Relaxed structures from a DFT study of C on N's site next to interstitial H in AlN (P63mc)

They can include metastable forms, forms that only their symmetry keeps from distorting, and reference structures, such as a clean host or a free molecule. Many lattices were held, and may come from another functional. Learned potentials proposed many of the starting structures, and made any amorphous part.

A supercell with the defect (80 Al, 1 C, 1 H and 79 N atoms, charge -1, net moment 1 μB), relaxed in HSE06:
161
Lattice="-12.4285 0 0 6.2142 -5.3817 9.9579 -1.5536 13.4542 0" pbc="T T T"
Al -12.422 1.787 0.002
Al -9.329 1.787 0
Al -10.875 4.485 0.001
Al -12.428 7.182 0
Al -9.329 7.19 0.001
Al -10.922 9.917 0.03
Al -7.777 9.87 0
Al -4.651 9.87 0
Al -1.506 9.917 0.03
Al -9.321 12.558 0.001
Al -6.215 12.556 0.002
Al -3.108 12.558 0.002
H -12.429 11.043 0.969
C -10.875 -0.939 1.93
N -7.733 -0.906 1.904
N -4.66 -0.899 1.902
N -1.588 -0.904 1.905
N -9.312 1.814 1.898
N -6.214 1.789 1.897
N -3.106 1.793 1.899
N -0.009 1.815 1.901
N -10.876 4.489 1.901
N -7.763 4.484 1.893
N -4.662 4.477 1.892
N -1.556 4.49 1.896
N -9.313 7.162 1.901
N -6.212 7.171 1.896
N -3.117 7.161 1.898
N 0 7.18 1.901
N -10.831 9.827 1.94
N -1.597 9.827 1.94
N -7.758 9.86 1.902
N -4.67 9.861 1.902
Al -10.875 0.902 2.485
Al -7.775 0.887 2.484
Al -4.66 0.894 2.485
Al -1.547 0.888 2.486
Al -9.319 3.592 2.484
Al -6.215 3.58 2.479
Al -3.105 3.585 2.482
Al -0.003 3.595 2.489
Al -10.877 6.282 2.486
Al -7.763 6.271 2.482
Al -4.663 6.268 2.481
Al -1.554 6.282 2.483
Al -9.3 8.95 2.497
Al -3.129 8.949 2.496
Al -6.214 8.965 2.486
Al 0 8.982 2.499
Al -10.839 11.642 2.529
Al -1.589 11.643 2.529
Al -7.757 11.655 2.493
Al -4.671 11.656 2.493
N -9.29 -1.81 4.438
N -6.207 -1.796 4.396
N -3.114 -1.796 4.396
N -0.032 -1.809 4.439
N -7.768 0.895 4.39
N -4.659 0.896 4.388
N -1.555 0.896 4.393
N 1.554 0.918 4.408
N -9.321 3.592 4.385
N -6.214 3.583 4.378
N -3.106 3.587 4.382
N -0.003 3.593 4.392
N -7.766 6.274 4.38
N -4.662 6.272 4.38
N -1.553 6.277 4.384
N 1.551 6.277 4.386
N -9.31 8.959 4.397
N -6.214 8.967 4.385
N -3.12 8.959 4.396
N -0.001 8.968 4.404
Al 1.554 -0.902 4.934
Al -7.757 -0.898 4.993
Al -4.661 -0.897 4.983
Al -1.565 -0.897 4.994
Al -9.32 1.798 4.982
Al -6.215 1.791 4.973
Al -3.107 1.795 4.978
Al -0.001 1.797 4.981
Al -7.766 4.48 4.969
Al -4.662 4.478 4.968
Al -1.556 4.486 4.979
Al 1.555 4.484 4.979
Al -9.322 7.17 4.971
Al -6.214 7.173 4.967
Al -3.107 7.171 4.97
Al 0 7.174 4.979
Al -7.766 9.864 4.98
Al -4.663 9.864 4.98
Al -1.563 9.856 4.988
Al 1.562 9.855 4.989
N -6.216 -3.586 6.875
N -3.105 -3.586 6.876
N -0.001 -3.594 6.889
N 3.108 -3.595 6.89
N -7.76 -0.892 6.891
N -4.66 -0.896 6.883
N -1.562 -0.89 6.893
N 1.554 -0.894 6.864
N -6.212 1.793 6.871
N -3.11 1.8 6.881
N -0.004 1.798 6.883
N 3.113 1.801 6.885
N -7.764 4.482 6.86
N -4.662 4.482 6.859
N -1.557 4.485 6.88
N 1.557 4.484 6.88
N -9.331 7.178 6.859
N -6.214 7.177 6.857
N -3.096 7.178 6.858
N 0 7.171 6.879
Al -7.777 6.281 7.441
Al -4.651 6.281 7.44
Al -6.212 -1.796 7.474
Al -3.11 -1.795 7.474
Al 0.003 -1.791 7.454
Al 3.105 -1.792 7.455
Al -7.764 0.902 7.472
Al -4.662 0.9 7.47
Al -1.557 0.904 7.473
Al 1.556 0.897 7.456
Al -6.214 3.59 7.463
Al -3.118 3.596 7.48
Al 0 3.591 7.47
Al 3.118 3.596 7.481
Al -1.555 6.28 7.47
Al 1.555 6.279 7.47
Al -6.214 8.969 7.459
Al -3.109 8.965 7.47
Al 0 8.966 7.472
Al 3.109 8.965 7.47
N -4.661 -4.471 9.339
N -6.214 3.572 9.35
N -7.812 6.301 9.302
N -4.617 6.301 9.301
N -1.552 -4.481 9.369
N 1.553 -4.484 9.372
N 4.659 -4.48 9.37
N -6.214 -1.793 9.371
N -3.108 -1.793 9.371
N 0.001 -1.79 9.362
N 3.106 -1.791 9.362
N -4.661 0.897 9.37
N -1.557 0.905 9.371
N 1.556 0.903 9.362
N 4.662 0.899 9.371
N -3.127 3.603 9.378
N 0 3.593 9.369
N 3.126 3.604 9.379
N -1.548 6.281 9.367
N 1.547 6.282 9.367
Al 1.555 -0.893 9.947
Al -6.214 7.16 9.929
Al -0.001 -3.586 9.954
Al 3.108 -3.586 9.955
Al -1.555 -0.895 9.95
Al 4.66 -0.896 9.953
Al 0.001 1.798 9.952
Al 3.112 1.808 9.954
